Relaxed structures: amorphous Al47Hf29La24 oxide

A learned potential made each cell by melting and quenching, and DFT then relaxed it at 0 K.

A cell of the glass, with its volume free (Al17Hf11La9O61), relaxed in r2SCAN+rVV10:
98
Lattice="10.719 0 0 0 10.719 0 0 0 10.719" pbc="T T T"
O 6.581 8.421 0.151
Hf 2.166 3.958 0.269
Hf 0.917 0.399 0.536
O 8.196 2.395 0.49
Hf 6.147 2.899 0.528
O 0.07 4.32 0.665
O 7.817 10.485 0.657
Al 5.988 10.121 0.767
Al 10.073 6.109 0.897
O 5.045 1.131 0.986
La 5.744 6.315 0.973
La 2.435 7.874 1.001
O 9.009 7.658 1.127
O 0.294 9.383 1.256
O 3.006 5.468 1.36
O 8.582 5.127 1.583
O 10.43 1.534 1.729
O 2.814 2.914 2.05
O 5.359 4.144 2.019
O 2.38 0.224 2.184
Hf 8.528 1.181 2.238
O 0.304 6.603 2.373
O 6.796 2.199 2.515
O 4.207 7.662 2.452
O 5.63 9.92 2.53
Al 3.598 4.42 2.669
Hf 9.937 8.489 2.74
Hf 4.319 0.761 2.903
O 6.673 7.027 3.108
O 9.067 10.186 3.223
Hf 8.218 5.695 3.436
Al 5.482 8.327 3.45
La 0.723 2.631 3.522
Al 5.975 3.266 3.718
Al 1.874 10.212 3.735
Al 0.614 5.711 3.823
O 1.035 8.68 3.79
O 2.094 4.722 3.851
O 9.98 4.615 4.062
O 9.101 1.898 4.172
O 4.51 4.182 4.247
O 9.118 7.325 4.251
O 3.493 10.229 4.343
O 7.228 4.285 4.426
O 5.368 1.568 4.483
O 0.744 0.507 4.55
O 2.616 2.369 5.113
Al 3.105 4.041 5.231
O 5.412 8.835 5.16
Hf 9.619 0.264 5.304
O 0.828 6.481 5.35
Al 0.813 8.203 5.494
O 7.845 10.064 5.473
Hf 6.135 0.109 5.968
Al 3.846 9.046 6.117
La 8.749 3.604 6.183
O 10.215 9.118 6.237
O 2.117 8.908 6.348
Al 3.172 1.445 6.474
O 2.84 5.096 6.568
O 0.365 3.826 6.734
La 8.145 7.957 6.747
O 7.011 1.733 6.83
Al 1.12 5.439 6.762
O 4.198 10.717 6.808
O 9.815 1.355 6.992
O 8.61 5.715 7.179
O 4.248 2.62 7.326
O 4.287 7.865 7.414
O 1.917 1.193 7.674
O 6.45 4.353 7.721
O 6.562 9.725 7.733
Al 5.923 2.722 7.786
O 0.63 6.741 7.844
La 4.299 5.409 8.328
Hf 0.48 2.448 8.39
La 0.717 9.233 8.457
Al 7.654 5.38 8.703
O 6.673 6.866 8.67
Hf 5.429 8.444 8.933
La 8.269 0.808 8.974
O 9.347 3.127 9.007
O 1.407 4.438 9.041
O 9.005 9.006 9.111
Al 0.233 5.801 9.238
O 6.117 1.947 9.362
O 10.543 0.598 9.52
La 3.747 1.129 9.461
O 9.255 5.611 9.794
O 4.187 7.091 10.047
O 2.17 9.941 10.109
O 4.892 9.981 10.096
O 4.095 3.683 10.172
O 1.704 2.105 10.264
O 7.023 4.53 10.277
O 0.686 6.855 10.535
Al 8.987 3.942 10.694
Al 8.309 8.783 10.705

A cell of the glass, with its volume free (Al17Hf11La9O61), relaxed in r2SCAN+rVV10:
98
Lattice="10.9269 0 0 0 10.9269 0 0 0 10.9269" pbc="T T T"
O 5.919 6.988 0.075
O 0.106 5.848 0.278
La 1.973 4.395 0.45
Hf 5.379 5.156 0.522
O 3.842 9.015 0.471
O 6.456 9.891 0.46
Hf 5.563 1.091 0.654
Al 8.164 9.291 0.769
La 8.837 5.466 1.017
O 5.299 3.054 1.088
La 9.577 1.586 1.51
O 3.66 5.682 1.451
O 8.444 7.785 1.629
O 3.71 0.508 1.68
O 8.583 10.485 1.935
O 1.53 2.772 2.02
O 6.598 5.058 2.156
O 0.543 0.358 2.317
O 6.789 1.466 2.32
Al 3.865 9.675 2.272
Al 2.157 1.069 2.429
Al 6.573 3.243 2.441
O 8.476 3.549 2.501
O 3.917 8.012 2.979
Al 3.475 6.164 3.111
O 9.679 6.007 3.425
Al 8.776 7.698 3.385
O 2.392 9.951 3.418
O 5.406 10.009 3.355
Hf 7.381 0.051 3.586
Al 1.852 3.314 3.72
O 3.13 4.475 3.747
O 1.857 6.818 3.777
O 10.144 8.645 3.92
O 7.368 6.784 4.046
Hf 0.206 10.305 4.042
O 9.316 0.625 4.072
O 2.419 1.691 4.103
O 6.316 3.488 4.19
Hf 7.861 4.825 4.23
Al 0.357 5.919 4.232
O 4.811 6.267 4.315
Hf 5.668 8.05 4.319
O 7.653 9.095 4.343
Al 2.504 8.423 4.398
O 0.6 4.181 4.563
O 7.039 1.112 5.265
La 4.046 0.513 5.377
O 8.788 3.291 5.542
O 3.914 8.691 5.491
O 1.219 8.997 5.54
O 0.142 0.499 5.728
La 4.138 4.831 5.834
O 0.154 6.406 5.883
Hf 9.169 1.262 6.046
O 6.82 5.028 6.059
Al 7.884 8.899 6.097
O 4.688 2.579 6.275
Hf 6.715 2.954 6.313
O 6.314 8.119 6.319
O 8.519 10.365 6.777
O 8.878 7.709 6.856
Hf 10.826 8.106 6.899
O 2.537 0.882 7.218
La 0.006 4.49 7.159
O 5.274 10.585 7.163
Al 0.884 0.428 7.304
Hf 4.569 8.734 7.475
O 2.447 4.767 7.613
O 7.936 1.883 7.679
O 10.715 1.831 7.818
O 4.53 6.566 7.761
La 7.07 6.205 8.057
O 0.197 9.891 8.108
O 6.167 3.642 8.204
O 8.887 4.663 8.206
O 0.107 6.879 8.439
La 3.741 2.407 8.564
O 3.043 9.09 8.634
Al 3.336 5.769 8.769
La 7.05 10.796 8.77
O 5.936 8.677 9.009
Hf 7.912 3.212 9.322
Al 0.054 2.107 9.578
O 1.625 2.841 9.692
O 4.914 0.883 9.766
Al 10.623 9.911 9.831
O 4.011 4.6 9.92
O 2.414 6.788 9.928
Al 0.626 7.011 10.064
O 8.963 9.402 10.13
Al 2.614 8.601 10.205
O 10.808 0.6 10.417
O 9.755 3.106 10.399
O 7.2 4.766 10.383
O 7.388 1.589 10.528
O 0.855 8.727 10.546
Al 5.462 8.598 10.708

A cell of the glass, with its volume free (Al17Hf11La9O61), relaxed in r2SCAN+rVV10:
98
Lattice="10.828 0 0 0 10.828 0 0 0 10.828" pbc="T T T"
O 1.252 1.509 0.066
La 3.572 0.49 0.198
O 5.296 4.948 0.391
La 0.586 4.963 0.4
O 1.051 7.42 0.445
Al 4.018 3.684 0.642
Al 1.283 9.141 0.595
Al 6.96 4.653 0.913
O 7.993 9.182 0.945
Al 6.205 9.335 0.985
O 8.897 0.904 1.211
O 10.769 10.011 1.218
O 4.893 2.309 1.28
O 2.65 4.258 1.593
O 2.712 9.524 1.577
Hf 0.17 1.282 1.705
O 7.466 3.165 1.677
O 5.576 7.879 1.745
O 5.384 10.606 1.894
La 3.164 7.07 2.033
O 10.107 5.81 2.154
Hf 6.453 1.44 2.31
O 10.646 3.196 2.272
O 7.423 5.619 2.334
Hf 9.168 9.838 2.467
O 1.982 1.474 2.675
Hf 8.889 4.142 2.949
Al 6.274 6.79 2.914
O 4.802 5.916 3.329
O 7.704 0.003 3.4
Hf 1.955 3.401 3.417
O 10.574 0.272 3.548
O 1.44 8.005 3.504
O 9.366 8.145 3.478
O 1.596 5.315 3.789
Hf 0.037 6.63 3.85
La 2.422 10.092 3.895
O 5.793 1.571 4.091
O 6.883 7.682 4.316
O 8.096 2.975 4.378
O 3.735 3.382 4.413
O 9.693 5.008 4.577
Al 4.533 4.936 4.706
O 0.574 2.71 4.978
Al 8.525 7.975 5.035
O 3.938 8.297 5.037
Al 10.759 1.047 5.141
Hf 7.41 0.433 5.342
O 3.598 0.653 5.35
Al 4.695 2.052 5.366
Al 5.671 8.377 5.434
O 6.069 4.616 5.499
Al 10.351 3.928 5.798
O 9.941 7.265 5.835
O 8.345 9.444 5.88
O 9.273 0.911 6.011
Al 7.398 3.466 6.008
O 5.922 10.015 6.015
O 1.114 10.822 6.024
O 3.871 5.733 6.139
O 6.408 1.972 6.421
Al 3.227 7.393 6.395
O 9.029 3.434 6.817
O 0.517 4.935 6.761
O 6.082 7.288 6.789
O 3.885 2.543 6.939
O 1.594 7.266 6.987
Al 5.7 5.58 7.083
Hf 2.785 0.802 7.172
Al 10.738 6.54 7.336
La 10.091 9.796 7.427
O 6.9 4.317 7.739
La 2.469 4.292 7.831
O 3.683 8.177 7.935
O 1.437 1.986 8.017
O 9.351 5.855 8.328
La 5.769 9.244 8.355
O 4.11 0.349 8.583
O 4.715 5.31 8.554
La 5.507 2.551 8.724
O 10.729 7.908 8.659
Hf 8.711 4.024 8.782
O 8.218 9.51 8.912
Hf 2.043 7.682 9.143
O 10.038 0.566 9.224
O 1.543 5.697 9.304
Al 0.391 1.832 9.396
O 7.7 2.117 9.446
O 10.445 3.386 9.653
O 6.351 7.438 9.846
O 1.896 9.616 9.834
O 3.536 3.053 9.921
Al 5.02 6.295 9.981
La 8.719 7.397 10.036
Hf 8.265 0.33 10.17
O 6.186 10.535 10.376
O 8.086 5.031 10.479
O 3.586 7.125 10.513

A cell of the glass, with its volume free (Al17Hf11La9O61), relaxed in r2SCAN+rVV10:
98
Lattice="10.8811 0 0 0 10.8811 0 0 0 10.8811" pbc="T T T"
Al 4.332 5.177 0.089
O 3.446 9.866 0.227
O 6.852 9.551 0.26
O 0.56 1.617 0.637
O 2.655 5.218 0.69
O 10.104 7.189 0.794
Al 0.14 10.829 0.847
O 8.358 2.243 0.852
O 0.124 4.567 0.944
O 7.747 5.151 0.941
Al 0.954 6.217 0.877
Hf 1.809 3.224 1.144
O 9.305 10.629 1.218
La 5.599 2.567 1.528
Hf 9.174 3.969 1.678
O 4.939 5.038 1.763
O 5.15 10.264 1.843
O 3.335 2.154 1.897
O 1.194 10.011 1.918
Al 6.682 9.451 2.054
O 7.495 7.843 2.239
Al 9.262 7.29 2.341
Hf 3.238 9.615 2.391
O 3.93 7.791 2.454
O 1.362 6.586 2.571
Hf 8.607 1.234 2.75
Hf 3.308 5.91 2.739
O 7.437 3.093 2.969
O 9.273 5.639 3.043
O 10.155 2.703 3.064
O 2.097 4.145 3.102
O 7.369 10.586 3.174
La 6.753 5.636 3.364
Al 0.242 9.649 3.372
O 9.908 8.401 3.47
O 10.176 0.223 3.679
O 3.678 10.72 4.036
O 1.661 9.039 4.145
La 2.94 2.181 4.335
O 4.496 5.706 4.341
La 0.406 5.319 4.356
Al 10.388 1.785 4.742
O 8.531 1.537 5.005
O 5.111 2.79 5.028
La 8.193 9.238 5.057
O 1.068 1.137 5.321
O 7.673 7.023 5.28
O 6.876 4.483 5.354
O 10.609 3.395 5.56
O 2.643 4.268 5.833
Al 1.154 8.753 5.764
Al 3.863 10.377 5.755
Hf 6.945 2.449 5.96
Hf 4.66 4.612 6.028
O 1.112 7.02 6.03
O 5.425 9.745 6.137
O 10.361 9.29 6.176
O 3.467 1.085 6.508
O 2.365 9.695 6.664
Hf 7.584 5.675 6.755
Al 1.703 0.726 6.958
O 9.642 5.775 7.012
O 5.595 6.099 7.11
O 8.349 3.42 7.173
O 7.872 9.499 7.395
O 6.522 1.1 7.456
O 5.833 3.53 7.55
Hf 10.293 3.788 7.471
Al 2.214 4.236 7.545
Al 0.204 6.668 7.463
Al 6.243 10.219 7.606
O 1.378 2.678 7.674
O 0.028 0.553 7.757
O 3.758 4.603 8.138
O 0.895 5.2 8.116
Hf 9.753 9.836 8.096
O 0.089 8.081 8.461
La 4.238 1.963 8.727
Al 5.474 5.08 8.677
O 2.348 0.468 8.767
O 7.334 5.417 8.846
O 5.16 9.927 9.006
La 2.782 8.993 9.187
O 8.657 0.36 9.324
O 10.055 2.906 9.256
Hf 0.79 1.632 9.448
La 7.69 2.503 9.371
O 5.005 6.42 9.947
O 9.008 8.68 9.871
O 2.307 2.881 10.113
O 5.246 3.849 10.207
O 0.292 10.037 10.158
Al 10.741 8.213 10.291
O 5.656 1.186 10.546
La 7.307 6.952 10.514
O 1.447 7.443 10.565
Al 8.42 10.171 10.647
Al 5.183 10.363 10.815
